Relaxed structures: P42/mnm TaO2(100) on P42/nmc HfO2(100)

5 cells of TaO2(100) on 4 of HfO2(100), with [010] along [001]; the film is strained by +4.1% and −0.1% in the plane and −3.0% along its normal. The learned potential PET-MAD placed the film on the substrate, for up to three pairs of terminations. DFT then relaxed up to 6 Å on each side of the interface, with the rest of the substrate held and the rest of the film rigid, and the same atoms of each slab alone.

The strained slab of P42/mnm TaO2(100) alone (50 O and 25 Ta atoms), relaxed in r2SCAN+rVV10:
75
Lattice="0 5.1523 0 -14.2569 0 0 0 0 25.6" pbc="T T F"
O -8.034 1.325 6.67
O -2.404 1.451 6.785
O -10.919 2.017 7.043
O -13.781 2.003 7.088
O -5.191 2.192 7.092
Ta -9.335 1.41 8.079
Ta -6.692 1.457 8.064
Ta -1.072 1.359 8.157
Ta -3.737 1.532 8.206
Ta -12.328 1.597 8.187
O -13.71 0.261 8.936
O -10.905 0.301 8.949
O -8.024 0.183 8.992
O -5.218 0.298 8.959
O -2.479 0.189 9.054
O -9.493 2.918 9.311
O -0.921 2.894 9.322
O -6.62 2.922 9.361
O -12.303 3.015 9.425
O -3.788 3.008 9.447
Ta -13.853 4.031 10.471
Ta -10.78 4.047 10.48
Ta -8.069 3.977 10.473
Ta -5.306 4.037 10.479
Ta -2.226 3.997 10.511
O -12.29 5.101 11.455
O -9.469 5.143 11.521
O -6.633 5.127 11.513
O -3.808 5.064 11.473
O -0.904 0.005 11.555
O -13.726 2.545 11.791
O -8.046 2.496 11.795
O -2.377 2.504 11.793
O -10.906 2.554 11.789
O -5.194 2.557 11.799
Ta -12.326 1.458 12.871
Ta -9.475 1.458 12.871
Ta -6.623 1.458 12.871
Ta -3.772 1.458 12.871
Ta -0.921 1.458 12.871
O -13.754 0.392 13.976
O -10.902 0.392 13.976
O -8.051 0.392 13.976
O -5.2 0.392 13.976
O -2.348 0.392 13.976
O -12.33 2.912 14.264
O -9.479 2.912 14.264
O -6.627 2.912 14.264
O -3.776 2.912 14.264
O -0.925 2.912 14.264
Ta -13.753 4.054 15.258
Ta -10.902 4.054 15.258
Ta -8.05 4.054 15.258
Ta -5.199 4.054 15.258
Ta -2.347 4.054 15.258
O -12.331 5.122 16.398
O -9.479 5.122 16.398
O -6.628 5.122 16.398
O -3.776 5.122 16.398
O -0.925 5.122 16.398
O -13.748 2.689 16.798
O -10.897 2.689 16.798
O -8.045 2.689 16.798
O -5.194 2.689 16.798
O -2.342 2.689 16.798
Ta -12.32 1.46 17.587
Ta -9.469 1.46 17.587
Ta -6.618 1.46 17.587
Ta -3.766 1.46 17.587
Ta -0.915 1.46 17.587
O -13.748 1.133 18.859
O -10.896 1.133 18.859
O -8.045 1.133 18.859
O -5.194 1.133 18.859
O -2.342 1.133 18.859
